Relaxed structures from a DFT study of dicobalt hexacarbonyl tert-butylacetylene adsorbed on fluorinated α-Al2O3(0001), with 15.3 bridging F per nm²

They can include metastable forms and reference structures, such as a clean host or a free molecule. Learned potentials proposed many of the starting structures, and made any amorphous part.

The free adsorbate (C12Co2H10O6), relaxed in r2SCAN+rVV10:
30
C12Co2H10O6
C -0.117 2.013 1.529
C 0.245 1.489 0.131
C -0.384 2.411 -0.925
C 1.764 1.482 -0.033
C -0.333 0.114 -0.031
C -1.498 -0.529 -0.205
Co -0.412 -1.51 1.074
C 1.285 -1.666 1.6
O 2.368 -1.753 1.953
C -1.092 -3.158 1.096
O -1.537 -4.21 1.105
C -1.163 -0.91 2.536
O -1.677 -0.531 3.484
Co -0.152 -1.329 -1.351
C -0.353 -0.432 -2.838
O -0.488 0.131 -3.825
C 1.602 -1.633 -1.398
O 2.728 -1.826 -1.415
C -0.955 -2.845 -1.851
O -1.495 -3.797 -2.175
H 0.226 3.044 1.631
H 0.361 1.415 2.305
H -1.197 1.993 1.691
H -1.471 2.427 -0.834
H -0.012 3.428 -0.791
H -0.126 2.09 -1.934
H 2.235 0.808 0.684
H 2.046 1.165 -1.038
H 2.162 2.485 0.131
H -2.559 -0.363 -0.304

A slab (Al42C12Co2F42H10O48), relaxed in r2SCAN+rVV10 with the first 28 atoms held:
156
Lattice="12.5758 0 0 -6.2879 10.891 0 0 0 30" pbc="T T F"
F 10.91 0.639 5
F 1.387 1.123 5.001
F 3.873 1.349 5.001
F 6.419 2.195 5.001
F 9.472 2.679 5
F -0.618 2.905 5
F 1.928 3.751 5
F 4.981 4.235 5
F 7.466 4.461 5
F -2.563 5.307 5
F 0.489 5.791 5
F 2.975 6.017 5
F 5.521 6.863 5
F -4.002 7.347 5
F -1.516 7.573 5
F 1.03 8.419 5.001
F 4.082 8.903 5
F 6.568 9.129 5
F -3.462 9.975 5
F -0.409 10.459 5
F 2.077 10.684 5
Al 5.391 1.038 5.824
Al 0.899 2.593 5.824
Al 8.984 4.149 5.824
Al 4.492 5.705 5.824
Al 0.001 7.261 5.824
Al -4.49 8.817 5.824
Al 3.594 10.373 5.824
Al 2.696 0.519 6.153
Al 10.78 2.075 6.152
Al 6.289 3.631 6.153
Al 1.797 5.186 6.152
Al -2.694 6.742 6.153
Al 5.391 8.298 6.151
Al 0.898 9.854 6.152
O 4.28 0.076 7.066
O 6.779 0.556 7.065
O 9.605 0.924 7.065
O -0.212 1.632 7.065
O 2.287 2.112 7.066
O 5.113 2.48 7.066
O 7.873 3.188 7.066
O 10.372 3.668 7.066
O 0.622 4.035 7.066
O 3.382 4.744 7.065
O 5.88 5.224 7.066
O 8.707 5.592 7.066
O -1.11 6.299 7.066
O 1.388 6.779 7.064
O 4.215 7.147 7.065
O 6.975 7.855 7.066
O -3.103 8.336 7.066
O -0.277 8.703 7.066
O 2.483 9.412 7.064
O 4.982 9.892 7.065
O -4.767 10.259 7.065
Al 0.002 0 7.876
Al 8.085 1.556 7.879
Al 3.594 3.112 7.882
Al -0.897 4.668 7.883
Al 7.188 6.223 7.883
Al 2.695 7.779 7.876
Al -1.796 9.336 7.884
Al 5.39 1.039 8.425
Al 0.9 2.594 8.425
Al 8.984 4.151 8.427
Al 4.492 5.703 8.425
Al -0.001 7.26 8.426
Al -4.488 8.816 8.425
Al 3.594 10.373 8.423
O 8.362 0.113 9.239
O 11.189 0.483 9.241
O 1.114 0.962 9.241
O 3.87 1.669 9.242
O 6.697 2.039 9.241
O 9.198 2.517 9.242
O -0.619 3.224 9.242
O 2.206 3.594 9.242
O 4.706 4.072 9.242
O 7.463 4.78 9.243
O -2.285 5.149 9.243
O 0.215 5.628 9.242
O 2.973 6.335 9.24
O 5.799 6.705 9.241
O 8.298 7.184 9.243
O -1.52 7.893 9.243
O 1.308 8.261 9.236
O 3.808 8.741 9.239
O 6.566 9.448 9.239
O -3.184 9.818 9.243
O -0.685 10.298 9.24
Al 2.699 0.519 10.164
Al 10.782 2.077 10.159
Al 6.288 3.631 10.166
Al 1.797 5.184 10.164
Al -2.694 6.742 10.168
Al 5.392 8.295 10.154
Al 0.895 9.855 10.155
Al 0.007 0.003 10.466
Al 8.084 1.558 10.473
Al 3.595 3.112 10.479
Al -0.898 4.669 10.481
Al 7.187 6.223 10.482
Al 2.694 7.775 10.468
Al -1.796 9.335 10.483
F 7.062 0.4 11.31
F 9.601 1.239 11.308
F -0.487 1.463 11.313
F 2.563 1.957 11.31
F 5.109 2.796 11.311
F 7.599 3.023 11.311
F -1.924 3.508 11.31
F 0.618 4.352 11.312
F 3.109 4.581 11.311
F 6.156 5.068 11.31
F 8.702 5.91 11.312
F -1.383 6.138 11.311
F 1.67 6.623 11.309
F 4.208 7.476 11.309
F 6.698 7.695 11.31
F -2.827 8.181 11.312
F -0.277 9.023 11.306
F 2.206 9.245 11.299
F 5.265 9.737 11.303
F -4.774 10.578 11.312
F -2.281 10.806 11.31
H 3.61 10.228 12.801
H 6.458 9.729 13.744
O 0.536 7.647 13.934
C 3.501 10.156 13.865
H -0.547 1.328 13.989
O 9.13 2.866 14.103
O -0.347 10.78 14.101
O 4.785 6.629 14.153
C 1.499 8.068 14.381
C 7.002 0.01 14.507
C 8.956 1.82 14.533
C 4.098 7.465 14.523
C 6.557 9.705 14.831
C 4.178 10.304 15.012
Co 8.662 0.202 15.131
C -0.427 1.205 15.068
Co 3.009 8.722 15.072
H -5.001 10.004 15.09
H 6.411 8.678 15.167
H 0.605 1.451 15.329
C 5.552 10.655 15.501
H -1.084 1.914 15.573
C 2.939 8.389 16.822
C 8.507 0.465 16.89
C 5.667 10.537 17.019
H 5.478 9.515 17.349
H -5.903 10.815 17.34
H 11.245 0.306 17.52
O 2.896 8.191 17.946
O 8.417 0.638 18.015

A slab (Al42C12Co2F42H10O48), relaxed in r2SCAN+rVV10 with the first 28 atoms held:
156
Lattice="12.5758 0 0 -6.2879 10.891 0 0 0 30" pbc="T T F"
F 10.91 0.639 5
F 1.387 1.123 5.001
F 3.873 1.349 5.001
F 6.419 2.195 5.001
F 9.472 2.679 5
F -0.618 2.905 5
F 1.928 3.751 5
F 4.981 4.235 5
F 7.466 4.461 5
F -2.563 5.307 5
F 0.489 5.791 5
F 2.975 6.017 5
F 5.521 6.863 5
F -4.002 7.347 5
F -1.516 7.573 5
F 1.03 8.419 5.001
F 4.082 8.903 5
F 6.568 9.129 5
F -3.462 9.975 5
F -0.409 10.459 5
F 2.077 10.684 5
Al 5.391 1.038 5.824
Al 0.899 2.593 5.824
Al 8.984 4.149 5.824
Al 4.492 5.705 5.824
Al 0.001 7.261 5.824
Al -4.49 8.817 5.824
Al 3.594 10.373 5.824
Al 2.696 0.519 6.153
Al 10.78 2.074 6.152
Al 6.289 3.631 6.154
Al 1.798 5.186 6.152
Al -2.695 6.742 6.152
Al 5.391 8.298 6.152
Al 0.899 9.855 6.152
O 4.28 0.077 7.065
O 6.779 0.557 7.066
O 9.605 0.924 7.066
O -0.212 1.632 7.066
O 2.287 2.112 7.066
O 5.113 2.48 7.067
O 7.873 3.188 7.067
O 10.371 3.667 7.065
O 0.622 4.036 7.065
O 3.381 4.744 7.066
O 5.88 5.224 7.067
O 8.706 5.592 7.066
O -1.11 6.3 7.065
O 1.389 6.779 7.066
O 4.215 7.147 7.065
O 6.975 7.856 7.066
O -3.102 8.335 7.065
O -0.276 8.703 7.065
O 2.483 9.412 7.066
O 4.982 9.892 7.066
O -4.768 10.259 7.066
Al 0.001 0 7.882
Al 8.085 1.556 7.885
Al 3.594 3.112 7.883
Al -0.898 4.667 7.877
Al 7.187 6.224 7.884
Al 2.696 7.78 7.879
Al -1.796 9.336 7.878
Al 5.391 1.039 8.427
Al 0.899 2.592 8.425
Al 8.982 4.148 8.426
Al 4.494 5.704 8.427
Al 0.001 7.261 8.424
Al -4.492 8.817 8.425
Al 3.595 10.373 8.425
O 8.364 0.113 9.242
O 11.189 0.482 9.242
O 1.112 0.961 9.242
O 3.87 1.669 9.243
O 6.698 2.038 9.244
O 9.197 2.517 9.243
O -0.621 3.223 9.242
O 2.205 3.593 9.242
O 4.705 4.073 9.244
O 7.464 4.781 9.244
O -2.285 5.15 9.239
O 0.215 5.628 9.242
O 2.973 6.336 9.241
O 5.8 6.706 9.243
O 8.298 7.186 9.242
O -1.519 7.891 9.241
O 1.308 8.261 9.241
O 3.808 8.741 9.24
O 6.565 9.449 9.242
O -3.185 9.817 9.24
O -0.684 10.296 9.239
Al 2.694 0.52 10.164
Al 10.778 2.072 10.164
Al 6.289 3.631 10.168
Al 1.8 5.183 10.157
Al -2.698 6.743 10.157
Al 5.393 8.298 10.165
Al 0.901 9.857 10.159
Al 0 0 10.478
Al 8.085 1.555 10.485
Al 3.596 3.111 10.481
Al -0.899 4.663 10.468
Al 7.187 6.224 10.483
Al 2.701 7.78 10.472
Al -1.798 9.339 10.47
F 7.053 0.397 11.307
F 9.602 1.241 11.311
F -0.483 1.47 11.311
F 2.563 1.957 11.312
F 5.11 2.797 11.312
F 7.601 3.026 11.313
F -1.925 3.514 11.312
F 0.614 4.36 11.314
F 3.103 4.579 11.312
F 6.157 5.069 11.312
F 8.706 5.91 11.309
F -1.384 6.132 11.307
F 1.67 6.623 11.308
F 4.211 7.467 11.309
F 6.703 7.696 11.31
F -2.817 8.18 11.311
F -0.282 9.024 11.305
F 2.207 9.242 11.312
F 5.258 9.737 11.311
F -4.773 10.577 11.312
F -2.284 10.803 11.307
H -0.02 7.246 12.809
H -1.621 4.829 13.812
C -0.007 7.362 13.876
O 5.225 0.203 14.01
H 0.958 4.474 13.954
O 3.57 6.479 14.115
O 2.154 10.611 14.053
O -3.721 7.604 14.166
C -1.079 10.036 14.443
C 2.686 7.074 14.53
C -2.684 7.898 14.549
C 1.829 9.598 14.47
C -1.641 4.752 14.901
C 0.834 4.407 15.037
C -0.117 6.676 15.023
Co 1.33 8.011 15.118
Co -1.097 8.382 15.11
H -1.78 3.702 15.169
H 0.642 3.364 15.297
H -2.503 5.309 15.27
H 1.768 4.709 15.512
C -0.336 5.278 15.519
C 1.649 8.072 16.872
C -1.368 8.556 16.864
C -0.427 5.218 17.042
H -0.578 4.187 17.367
H -1.264 5.814 17.409
H 0.489 5.588 17.506
O 1.85 8.103 17.997
O -1.532 8.662 17.989

A slab (Al42C12Co2F42H10O48), relaxed in r2SCAN+rVV10 with the first 28 atoms held:
156
Lattice="12.5758 0 0 -6.2879 10.891 0 0 0 30" pbc="T T F"
F 10.91 0.639 5
F 1.387 1.123 5.001
F 3.873 1.349 5.001
F 6.419 2.195 5.001
F 9.472 2.679 5
F -0.618 2.905 5
F 1.928 3.751 5
F 4.981 4.235 5
F 7.466 4.461 5
F -2.563 5.307 5
F 0.489 5.791 5
F 2.975 6.017 5
F 5.521 6.863 5
F -4.002 7.347 5
F -1.516 7.573 5
F 1.03 8.419 5.001
F 4.082 8.903 5
F 6.568 9.129 5
F -3.462 9.975 5
F -0.409 10.459 5
F 2.077 10.684 5
Al 5.391 1.038 5.824
Al 0.899 2.593 5.824
Al 8.984 4.149 5.824
Al 4.492 5.705 5.824
Al 0.001 7.261 5.824
Al -4.49 8.817 5.824
Al 3.594 10.373 5.824
Al 2.696 0.519 6.153
Al 10.78 2.074 6.152
Al 6.289 3.631 6.153
Al 1.798 5.186 6.152
Al -2.694 6.742 6.152
Al 5.391 8.298 6.152
Al 0.899 9.855 6.152
O 4.28 0.077 7.065
O 6.779 0.556 7.066
O 9.604 0.924 7.066
O -0.212 1.632 7.066
O 2.287 2.112 7.066
O 5.113 2.48 7.067
O 7.873 3.188 7.066
O 10.371 3.668 7.065
O 0.622 4.036 7.065
O 3.382 4.743 7.066
O 5.88 5.224 7.066
O 8.706 5.592 7.066
O -1.11 6.3 7.065
O 1.388 6.779 7.065
O 4.216 7.148 7.064
O 6.975 7.856 7.066
O -3.103 8.336 7.065
O -0.276 8.703 7.065
O 2.483 9.412 7.065
O 4.982 9.892 7.066
O -4.768 10.259 7.066
Al 0.001 0 7.882
Al 8.085 1.556 7.884
Al 3.594 3.112 7.884
Al -0.898 4.667 7.879
Al 7.187 6.224 7.883
Al 2.697 7.779 7.878
Al -1.796 9.336 7.877
Al 5.39 1.04 8.426
Al 0.899 2.592 8.425
Al 8.982 4.148 8.427
Al 4.494 5.704 8.426
Al 0.001 7.26 8.424
Al -4.492 8.818 8.425
Al 3.595 10.373 8.425
O 8.363 0.113 9.242
O 11.189 0.482 9.242
O 1.112 0.961 9.242
O 3.87 1.669 9.243
O 6.698 2.038 9.244
O 9.197 2.517 9.243
O -0.621 3.224 9.24
O 2.205 3.593 9.242
O 4.705 4.072 9.243
O 7.464 4.781 9.243
O -2.286 5.15 9.241
O 0.214 5.629 9.241
O 2.972 6.337 9.238
O 5.799 6.707 9.242
O 8.298 7.186 9.242
O -1.52 7.892 9.241
O 1.307 8.262 9.24
O 3.808 8.741 9.24
O 6.565 9.448 9.242
O -3.185 9.819 9.241
O -0.684 10.296 9.239
Al 2.694 0.522 10.164
Al 10.779 2.073 10.165
Al 6.289 3.63 10.168
Al 1.799 5.183 10.158
Al -2.698 6.742 10.157
Al 5.392 8.299 10.164
Al 0.902 9.857 10.157
Al 0.001 0.001 10.478
Al 8.086 1.556 10.483
Al 3.594 3.113 10.484
Al -0.899 4.664 10.472
Al 7.185 6.223 10.481
Al 2.7 7.78 10.47
Al -1.8 9.339 10.467
F 7.055 0.397 11.31
F 9.602 1.24 11.31
F -0.483 1.47 11.311
F 2.563 1.956 11.311
F 5.109 2.796 11.313
F 7.6 3.025 11.312
F -1.926 3.512 11.309
F 0.614 4.36 11.311
F 3.106 4.585 11.307
F 6.157 5.069 11.312
F 8.704 5.915 11.312
F -1.385 6.135 11.308
F 1.67 6.623 11.303
F 4.211 7.469 11.307
F 6.703 7.694 11.311
F -2.818 8.181 11.313
F -0.284 9.024 11.306
F 2.205 9.241 11.31
F 5.26 9.737 11.311
F -4.772 10.576 11.311
F -2.281 10.803 11.312
H 0.027 7.293 12.806
H -1.194 9.921 13.806
C 0.123 7.227 13.873
H -2.842 7.897 13.934
O 3.864 6.213 13.996
O 1.798 3.704 14.065
O -2.474 4.619 14.109
O 2.248 10.289 14.165
C 2.967 6.771 14.433
C 1.095 4.505 14.479
C -1.51 5.071 14.528
C 1.964 9.248 14.546
C -1.269 9.978 14.894
C -0.407 7.679 15.018
C -2.841 8.034 15.017
Co -0.01 5.75 15.12
Co 1.56 7.638 15.104
H -2.106 10.632 15.148
H -3.639 8.734 15.276
H -0.356 10.433 15.278
H -3.066 7.076 15.489
C -1.494 8.587 15.509
C -0.129 5.455 16.875
C 1.853 7.781 16.858
C -1.509 8.694 17.032
H -0.568 9.102 17.405
H -2.316 9.356 17.352
H -1.668 7.718 17.493
O -0.209 5.275 18
O 2.031 7.87 17.983

A slab (Al42C12Co2F42H10O48), relaxed in r2SCAN+rVV10 with the first 28 atoms held:
156
Lattice="12.5758 0 0 -6.2879 10.891 0 0 0 30" pbc="T T F"
F 10.91 0.639 5
F 1.387 1.123 5.001
F 3.873 1.349 5.001
F 6.419 2.195 5.001
F 9.472 2.679 5
F -0.618 2.905 5
F 1.928 3.751 5
F 4.981 4.235 5
F 7.466 4.461 5
F -2.563 5.307 5
F 0.489 5.791 5
F 2.975 6.017 5
F 5.521 6.863 5
F -4.002 7.347 5
F -1.516 7.573 5
F 1.03 8.419 5.001
F 4.082 8.903 5
F 6.568 9.129 5
F -3.462 9.975 5
F -0.409 10.459 5
F 2.077 10.684 5
Al 5.391 1.038 5.824
Al 0.899 2.593 5.824
Al 8.984 4.149 5.824
Al 4.492 5.705 5.824
Al 0.001 7.261 5.824
Al -4.49 8.817 5.824
Al 3.594 10.373 5.824
Al 2.696 0.518 6.153
Al 10.78 2.075 6.153
Al 6.289 3.631 6.152
Al 1.797 5.186 6.152
Al -2.694 6.742 6.152
Al 5.391 8.299 6.152
Al 0.899 9.854 6.153
O 4.28 0.076 7.066
O 6.778 0.556 7.066
O 9.604 0.924 7.066
O -0.212 1.632 7.066
O 2.287 2.112 7.066
O 5.113 2.48 7.066
O 7.873 3.188 7.066
O 10.372 3.668 7.066
O 0.622 4.036 7.066
O 3.381 4.744 7.065
O 5.88 5.224 7.065
O 8.707 5.592 7.065
O -1.109 6.3 7.066
O 1.389 6.779 7.065
O 4.215 7.147 7.065
O 6.975 7.855 7.065
O -3.102 8.336 7.066
O -0.276 8.703 7.066
O 2.483 9.412 7.066
O 4.982 9.891 7.066
O -4.767 10.259 7.066
Al 0.001 0 7.882
Al 8.085 1.556 7.882
Al 3.594 3.112 7.879
Al -0.898 4.668 7.882
Al 7.188 6.224 7.88
Al 2.696 7.78 7.878
Al -1.796 9.335 7.884
Al 5.39 1.036 8.425
Al 0.898 2.591 8.426
Al 8.985 4.149 8.426
Al 4.493 5.705 8.424
Al -0.001 7.262 8.425
Al -4.489 8.817 8.425
Al 3.594 10.374 8.426
O 8.361 0.112 9.243
O 11.189 0.483 9.242
O 1.113 0.961 9.242
O 3.87 1.668 9.242
O 6.697 2.037 9.24
O 9.197 2.517 9.242
O -0.621 3.225 9.243
O 2.206 3.594 9.239
O 4.705 4.073 9.241
O 7.464 4.781 9.239
O -2.284 5.151 9.242
O 0.215 5.63 9.241
O 2.972 6.336 9.241
O 5.799 6.706 9.241
O 8.299 7.185 9.242
O -1.519 7.892 9.242
O 1.307 8.262 9.242
O 3.807 8.741 9.24
O 6.566 9.448 9.24
O -3.184 9.818 9.242
O -0.684 10.296 9.243
Al 2.695 0.516 10.167
Al 10.78 2.075 10.167
Al 6.291 3.629 10.156
Al 1.795 5.186 10.153
Al -2.692 6.743 10.168
Al 5.392 8.3 10.157
Al 0.897 9.856 10.166
Al 0 0.001 10.478
Al 8.086 1.556 10.479
Al 3.594 3.104 10.472
Al -0.899 4.667 10.479
Al 7.193 6.226 10.475
Al 2.692 7.784 10.471
Al -1.797 9.336 10.481
F 7.055 0.402 11.312
F 9.601 1.242 11.311
F -0.484 1.469 11.312
F 2.562 1.958 11.31
F 5.109 2.806 11.311
F 7.596 3.025 11.307
F -1.926 3.512 11.312
F 0.62 4.355 11.309
F 3.106 4.576 11.306
F 6.162 5.069 11.305
F 8.704 5.907 11.307
F -1.379 6.137 11.311
F 1.674 6.621 11.313
F 4.207 7.468 11.307
F 6.695 7.69 11.311
F -2.826 8.18 11.31
F -0.281 9.021 11.312
F 2.208 9.247 11.312
F 5.26 9.733 11.307
F -4.774 10.575 11.312
F -2.281 10.806 11.31
H 4.458 5.687 12.812
H 1.849 4.41 13.771
C 4.567 5.682 13.88
O 8.142 4.199 14.005
H 1.804 6.988 13.967
O 8.024 7.44 14.048
O 4.376 1.976 14.147
O 4.096 9.33 14.101
C 7.093 4.306 14.446
C 4.789 2.966 14.547
C 6.984 7.244 14.482
C 4.583 8.387 14.528
C 1.77 4.368 14.859
C 3.865 5.647 15.022
C 1.725 6.861 15.049
H 0.711 4.353 15.127
Co 5.449 4.482 15.117
Co 5.353 6.935 15.13
H 2.217 3.437 15.207
H 0.666 6.794 15.309
C 2.448 5.585 15.509
H 2.139 7.744 15.537
C 5.586 4.192 16.872
C 5.438 7.246 16.885
C 2.37 5.469 17.029
H 1.327 5.434 17.348
H 2.86 4.558 17.377
H 2.845 6.322 17.516
O 5.668 4.016 17.997
O 5.485 7.442 18.009

The free adsorbate (C12Co2H10O6), relaxed in r2SCAN+rVV10:
30
C12Co2H10O6
C -2.509 0.412 -0.292
C -1.155 0.972 0.168
C -0.949 2.36 -0.455
C -1.143 1.089 1.691
C -0.072 0.062 -0.33
C 0.476 -0.397 -1.467
Co 0.316 -1.86 -0.202
C 0.196 -2.159 1.552
O 0.114 -2.35 2.675
C 1.42 -3.108 -0.842
O 2.121 -3.902 -1.269
C -1.186 -2.556 -0.768
O -2.151 -3.029 -1.16
Co 1.888 0.014 -0.201
C 2.305 1.635 -0.711
O 2.602 2.682 -1.061
C 2.172 0.125 1.555
O 2.35 0.193 2.681
C 3.306 -0.829 -0.885
O 4.206 -1.36 -1.344
H -3.304 1.11 -0.022
H -2.721 -0.544 0.189
H -2.531 0.268 -1.374
H -0.913 2.303 -1.544
H -1.775 3.015 -0.171
H -0.024 2.816 -0.101
H -1.281 0.115 2.162
H -0.202 1.512 2.044
H -1.953 1.742 2.021
H 0.397 -0.331 -2.54
